Relaxed surfaces of TiMn2Ge (Fm-3m)

Miller indices refer to the conventional cell with roughly a = 5.8 Å. A slab's termination, or an adsorbate's site, needn't be the most stable one. Unless it was free, the lattice is the bulk crystal's, which may come from another functional.

A (100) slab (4 Ge, 8 Mn and 4 Ti atoms, net moment 21.4 μB), relaxed in r2SCAN+rVV10 with the first 8 atoms held:
16
Lattice="4.2739 0 0 0 4.2739 0 0 0 25.2772" pbc="T T F"
Ge 0 0 10.372
Ti 2.137 2.137 10.372
Mn 2.137 0 11.883
Mn 0 2.137 11.883
Ti 0 0 13.394
Ge 2.137 2.137 13.394
Mn 2.137 0 14.905
Mn 0 2.137 14.905
Ti 0 0 7.193
Ge 2.137 2.137 7.371
Mn 2.137 0 8.806
Mn 0 2.137 8.806
Ge 0 0 16.423
Ti 2.137 2.137 16.441
Mn 2.137 0 18.055
Mn 0 2.137 18.055

A (110) slab (5 Ge, 10 Mn and 5 Ti atoms, net moment 26 μB), relaxed in r2SCAN+rVV10:
20
Lattice="4.2739 0 0 0 6.0441 0 0 0 23.2477" pbc="T T F"
Mn 2.137 1.502 7.316
Ti 0 3.022 7.279
Mn 2.137 4.542 7.316
Ge 0 0 7.406
Ti 2.137 0 9.471
Mn 0 1.57 9.472
Ge 2.137 3.022 9.505
Mn 0 4.474 9.472
Ge 0 0 11.624
Mn 2.137 1.482 11.624
Ti 0 3.022 11.624
Mn 2.137 4.562 11.624
Ge 2.137 3.022 13.743
Ti 2.137 0 13.777
Mn 0 1.57 13.776
Mn 0 4.474 13.776
Ge 0 0 15.842
Mn 2.137 1.502 15.931
Mn 2.137 4.542 15.931
Ti 0 3.022 15.968

A (111) slab (3 Ge, 6 Mn and 3 Ti atoms, net moment 15 μB), relaxed in r2SCAN+rVV10 with the first 4 atoms held:
12
Lattice="4.2739 0 0 -2.1369 3.7013 0 0 0 24.2964" pbc="T T F"
Ti 2.137 1.234 10.84
Mn 0 0 11.712
Ge 0 2.468 12.584
Mn 2.137 1.234 13.457
Ti 0 2.468 7.373
Mn 2.137 1.234 8.371
Ge 0 0 8.995
Mn 0 2.468 9.891
Ti 0 0 14.355
Mn 0 2.468 15.317
Ge 2.137 1.234 16.078
Mn 0 0 16.906

A (210) slab (8 Ge, 16 Mn and 8 Ti atoms, net moment 43 μB), relaxed in r2SCAN+rVV10 with the first 12 atoms held:
32
Lattice="6.0441 0 0 -3.0221 6.7576 0 0 0 24.8363" pbc="T T F"
Mn 1.511 0.676 10.729
Mn 4.533 0.676 10.729
Ge 0 5.406 11.405
Ti 3.022 5.406 11.405
Mn -1.511 3.379 12.08
Mn 1.511 3.379 12.08
Ge 0 1.352 12.756
Ti 3.022 1.352 12.756
Mn -1.511 6.082 13.432
Mn 1.511 6.082 13.432
Ti 0 4.055 14.108
Ge 3.022 4.055 14.108
Ti 3.022 4.464 7.34
Ge 0 4.142 7.421
Mn 1.578 2.145 7.873
Mn 4.466 2.145 7.873
Ti 0 6.642 8.534
Ge 0 0.078 8.737
Mn -1.562 4.743 9.395
Mn 1.562 4.743 9.395
Ti 0 2.722 10.031
Ge 3.022 2.689 10.088
Mn 1.557 2.046 14.785
Mn 4.487 2.046 14.785
Ti 0 0.011 15.45
Ge 3.022 0.005 15.414
Mn -1.493 4.753 16.21
Mn 1.493 4.753 16.21
Ge 0 2.654 16.787
Ti 3.022 2.658 16.851
Mn 1.523 0.573 17.525
Mn 4.521 0.573 17.525
